Relaxed surfaces of AgGaTe2 (I-42d)

Miller indices refer to the conventional cell with roughly a = 6.4 Å, c = 12.1 Å. A slab's termination, or an adsorbate's site, needn't be the most stable one. Unless it was free, the lattice is the bulk crystal's, which may come from another functional.

A (001) slab (12 Ag, 12 Ga and 24 Te atoms), relaxed in r2SCAN:
48
Lattice="6.365 0 0 0 12.7299 0 0 0 32.5954" pbc="T T F"
Te 2.041 3.832 7.171
Te 4.199 2.003 7.309
Ga 6.309 3.013 8.764
Ag 2.723 5.687 9.044
Ag 3.243 0.044 9.109
Ga 1.414 10.696 9.118
Te 1.434 7.905 9.946
Te 5.046 4.818 10.21
Te 5.099 11.033 10.186
Te 1.35 1.545 10.436
Ag 3.117 9.464 11.501
Ag 3.241 3.277 11.678
Ga 0.118 6.482 11.715
Ga 6.209 12.658 11.88
Te 1.608 4.919 13.247
Te 4.761 7.868 13.178
Te 1.628 11.216 13.21
Te 4.699 1.502 13.316
Ga 3.227 6.372 14.747
Ag 0.026 9.511 14.715
Ag 0.005 3.214 14.756
Ga 3.138 12.71 14.796
Te 4.689 11.125 16.244
Te 1.671 1.594 16.292
Te 4.648 4.774 16.295
Te 1.729 7.941 16.265
Ag 6.319 0.01 17.814
Ga 3.135 3.199 17.804
Ag 0.02 6.353 17.807
Ga 3.237 9.52 17.753
Te 1.669 11.046 19.226
Te 4.743 1.745 19.313
Te 4.759 8.027 19.328
Te 1.604 4.693 19.374
Ga 0.163 9.477 20.668
Ga 6.245 3.307 20.839
Ag 3.113 0.09 20.873
Ag 3.263 6.284 21.039
Te 5.018 11.095 22.107
Te 1.316 1.639 22.342
Te 1.279 7.852 22.359
Te 4.931 4.728 22.611
Ga 4.974 7.516 23.429
Ag 3.128 9.594 23.436
Ag 3.64 2.509 23.507
Ga 0.052 12.563 23.784
Te 2.162 11.547 25.236
Te 4.317 0.648 25.376
